Relaxed structures: Im-3m Mo(110) on P31c Si3N4(10-10)

6 cells of Mo(110) on 1 of Si3N4(10-10), with [1-1-1] along [0001]; the film is strained by +2.9% and +0.4% in the plane and −1.2% along its normal. The learned potential PET-MAD placed the film on the substrate, for up to three pairs of terminations. DFT then relaxed up to 6 Å on each side of the interface, with the rest of the substrate held and the rest of the film rigid, and the same atoms of each slab alone.

The interface (Mo36N48Si36), relaxed in r2SCAN+rVV10:
120
Lattice="5.6136 0 0 0 7.7442 0 0 0 46.08" pbc="T T F"
N 0.843 6.242 6.799
N 1.518 1.291 6.983
N 2.784 3.973 7.38
Si 0.678 0.008 7.49
Si 1.839 5.329 7.682
Si 1.753 2.566 7.992
Si 4.159 3.574 8.65
N 0.137 2.799 8.887
N 5.445 0 9.033
N 3.015 2.407 9.189
N 1.544 5.553 9.356
N 4.273 5.07 9.554
Si 5.596 6.179 9.81
Si 5.58 1.431 10.078
Si 2.796 5.232 10.473
Si 2.785 2.238 10.839
N 1.443 1.181 11.052
N 4.348 1.651 11.339
N 2.494 3.848 11.443
N 0.181 6.541 11.497
N 2.994 6.516 11.592
Si 1.587 7.454 11.954
Si 4.447 6.429 12.539
Si 4.447 1.629 13.083
Si 2.806 4.094 13.111
N 4.337 4.9 13.356
N 3.025 2.452 13.64
N 1.644 0 13.661
N 4.45 0 13.661
N 0.218 2.452 13.682
N 1.53 4.9 13.966
Si 1.64 1.629 14.239
Si 5.612 4.094 14.21
Si 1.64 6.429 14.782
Si 4.447 7.431 15.36
N 0.218 6.5 15.774
N 3.025 6.536 15.794
N 5.298 3.872 15.896
N 1.53 1.687 15.972
N 4.337 1.158 16.277
Si 5.612 2.301 16.547
Si 5.612 5.221 16.931
Si 2.806 1.349 17.097
Si 2.806 6.173 17.481
N 1.53 5.03 17.751
N 2.491 0 18.132
N 4.337 5.559 18.056
N 0.218 2.664 18.233
N 3.025 2.628 18.255
Si 1.64 3.558 18.668
Si 4.447 2.557 19.246
Si 2.806 0.222 19.818
Si 4.447 5.501 19.789
N 4.337 1.028 20.062
N 3.025 6.324 20.346
N 1.644 3.872 20.367
N 4.45 3.872 20.367
N 0.218 6.324 20.388
N 1.53 1.028 20.672
Si 5.612 0.222 20.917
Si 1.64 5.501 20.945
Si 1.653 2.558 21.479
Si 4.455 3.561 22.071
N 0.24 2.64 22.469
N 3.037 2.648 22.493
N 5.312 0.008 22.621
N 1.514 5.56 22.669
N 4.331 5.036 22.992
Si 0.002 6.178 23.281
Si 0.039 1.371 23.628
Si 2.788 5.26 23.784
Si 2.807 2.297 24.18
N 1.531 1.163 24.509
N 4.396 1.812 24.734
N 2.448 3.883 24.791
N 2.987 6.565 24.9
N 0.205 6.476 24.992
Si 1.611 7.447 25.549
Si 4.363 6.433 25.917
Si 4.609 1.746 26.448
Si 2.542 4.033 26.483
N 4.495 0.061 26.943
N 2.995 2.361 27.021
N 3.943 5.062 26.968
Mo 2.936 0.536 28.338
Mo 0.375 0.473 28.445
Mo 1.252 2.966 28.392
Mo 4.199 3.245 28.535
Mo 2.208 5.631 28.478
Mo 5.161 5.666 28.61
Mo 5.035 1.828 30.608
Mo 2.27 1.884 30.633
Mo 3.175 4.449 30.649
Mo 4.111 7.025 30.622
Mo 0.417 4.453 30.665
Mo 1.342 7.049 30.657
Mo 0.396 0.58 32.814
Mo 3.202 0.576 32.839
Mo 1.337 3.147 32.838
Mo 4.148 3.156 32.836
Mo 2.266 5.742 32.841
Mo 5.072 5.745 32.829
Mo 2.267 1.871 35.022
Mo 5.073 1.871 35.022
Mo 0.395 4.452 35.022
Mo 3.202 4.452 35.022
Mo 1.331 7.033 35.022
Mo 4.138 7.033 35.022
Mo 0.399 0.579 37.232
Mo 3.206 0.579 37.232
Mo 1.335 3.16 37.232
Mo 4.142 3.16 37.232
Mo 2.271 5.742 37.232
Mo 5.077 5.742 37.232
Mo 2.27 1.87 39.303
Mo 5.077 1.87 39.303
Mo 0.399 4.452 39.303
Mo 3.206 4.452 39.303
Mo 1.335 7.033 39.303
Mo 4.141 7.033 39.303

The strained slab of Im-3m Mo(110) alone (Mo36), relaxed in r2SCAN+rVV10:
36
Lattice="5.6136 0 0 0 7.7442 0 0 0 24" pbc="T T F"
Mo 0.387 0.615 6.614
Mo 3.194 0.615 6.614
Mo 1.323 3.196 6.614
Mo 4.13 3.196 6.614
Mo 2.259 5.778 6.614
Mo 5.065 5.778 6.614
Mo 2.258 1.906 8.676
Mo 5.065 1.906 8.676
Mo 0.387 4.487 8.676
Mo 3.194 4.487 8.676
Mo 1.322 7.069 8.676
Mo 4.129 7.069 8.676
Mo 0.387 0.616 10.889
Mo 3.194 0.616 10.889
Mo 1.322 3.197 10.889
Mo 4.129 3.197 10.889
Mo 2.258 5.779 10.889
Mo 5.065 5.779 10.889
Mo 2.256 1.907 13.085
Mo 5.063 1.907 13.085
Mo 0.385 4.488 13.085
Mo 3.192 4.488 13.085
Mo 1.321 7.07 13.085
Mo 4.128 7.07 13.085
Mo 0.389 0.615 15.296
Mo 3.196 0.615 15.296
Mo 1.325 3.196 15.296
Mo 4.132 3.196 15.296
Mo 2.26 5.778 15.296
Mo 5.067 5.778 15.296
Mo 2.26 1.906 17.367
Mo 5.067 1.906 17.367
Mo 0.389 4.488 17.367
Mo 3.196 4.488 17.367
Mo 1.325 7.069 17.367
Mo 4.131 7.069 17.367

The interface (Mo36N48Si36), relaxed in r2SCAN+rVV10:
120
Lattice="5.6136 0 0 0 7.7442 0 0 0 44.8" pbc="T T F"
Si 5.57 0.753 6.695
N 1.598 1.053 6.837
N 2.188 3.832 6.972
N 4.275 1.631 7.167
N 0.08 6.882 7.187
Si 2.639 2.337 7.319
N 2.951 6.314 7.544
Si 1.681 7.311 7.798
Si 2.659 4.718 8.287
Si 4.455 6.425 8.306
Si 4.406 1.581 8.986
N 4.346 4.861 8.983
N 2.893 2.305 9.136
N 0.167 2.429 9.474
N 1.585 7.73 9.467
N 4.462 7.704 9.481
N 1.467 4.974 9.601
Si 5.582 4.106 9.912
Si 1.6 1.611 9.998
Si 1.617 6.413 10.551
Si 4.442 7.4 11.153
N 3.018 6.502 11.549
N 5.298 3.872 11.644
N 0.223 6.506 11.572
N 1.53 1.687 11.72
N 4.337 1.158 12.025
Si 5.612 2.301 12.295
Si 5.612 5.221 12.679
Si 2.806 1.349 12.845
Si 2.806 6.173 13.229
N 1.53 5.03 13.499
N 4.337 5.559 13.805
N 2.491 0 13.88
N 3.025 2.628 14.003
N 0.218 2.664 13.982
Si 1.64 3.558 14.416
Si 4.447 2.557 14.994
Si 4.447 5.501 15.537
Si 2.806 0.222 15.566
N 4.337 1.028 15.81
N 1.644 3.872 16.115
N 4.45 3.872 16.115
N 0.218 6.324 16.136
N 3.025 6.324 16.095
N 1.53 1.028 16.421
Si 5.612 0.222 16.665
Si 1.64 5.501 16.694
Si 1.64 2.557 17.237
Si 4.447 3.558 17.815
N 0.218 2.628 18.228
N 3.025 2.664 18.249
N 5.298 0 18.351
N 1.53 5.559 18.426
N 4.337 5.03 18.732
Si 5.612 6.173 19.002
Si 5.612 1.349 19.386
Si 2.806 5.221 19.552
Si 2.806 2.301 19.936
N 1.53 1.158 20.206
N 4.333 1.69 20.505
N 2.496 3.883 20.606
N 0.226 6.522 20.683
N 3.045 6.498 20.699
Si 1.652 7.405 21.11
Si 4.461 6.455 21.711
Si 4.459 1.664 22.233
Si 2.802 4.161 22.297
N 4.339 4.95 22.57
N 4.479 0.034 22.812
N 0.222 2.533 22.794
N 3.031 2.498 22.809
N 1.673 7.719 22.792
Si 1.614 1.608 23.242
N 1.556 4.964 23.221
Si 0.018 4.176 23.445
Si 1.695 6.505 24.094
Si 4.469 7.477 24.541
N 1.609 1.65 24.972
N 5.346 3.923 25.124
N 3.093 6.637 25.081
N 0.315 6.764 25.09
N 4.343 1.378 25.183
Si 0.142 2.333 25.531
Si 3.029 2.55 25.494
Mo 3.206 6.505 27.146
Mo 5.178 4.059 27.247
Mo 0.48 6.56 27.152
Mo 1.496 1.329 27.415
Mo 4.269 1.308 27.422
Mo 2.436 3.964 27.4
Mo 2.38 0.06 29.496
Mo 5.187 0.056 29.486
Mo 0.517 2.668 29.481
Mo 3.339 2.683 29.501
Mo 1.44 5.269 29.5
Mo 4.274 5.263 29.48
Mo 1.453 1.381 31.667
Mo 4.268 1.373 31.676
Mo 2.388 3.96 31.664
Mo 5.187 3.964 31.669
Mo 0.522 6.533 31.672
Mo 3.325 6.539 31.685
Mo 2.388 0.092 33.863
Mo 5.195 0.092 33.863
Mo 0.517 2.673 33.863
Mo 3.324 2.673 33.863
Mo 1.452 5.254 33.863
Mo 4.259 5.254 33.863
Mo 1.456 1.381 36.073
Mo 4.263 1.381 36.073
Mo 2.392 3.963 36.073
Mo 5.199 3.963 36.073
Mo 0.521 6.544 36.073
Mo 3.328 6.544 36.073
Mo 2.392 0.091 38.145
Mo 5.198 0.091 38.145
Mo 0.521 2.673 38.145
Mo 3.327 2.673 38.145
Mo 1.456 5.254 38.145
Mo 4.263 5.254 38.145
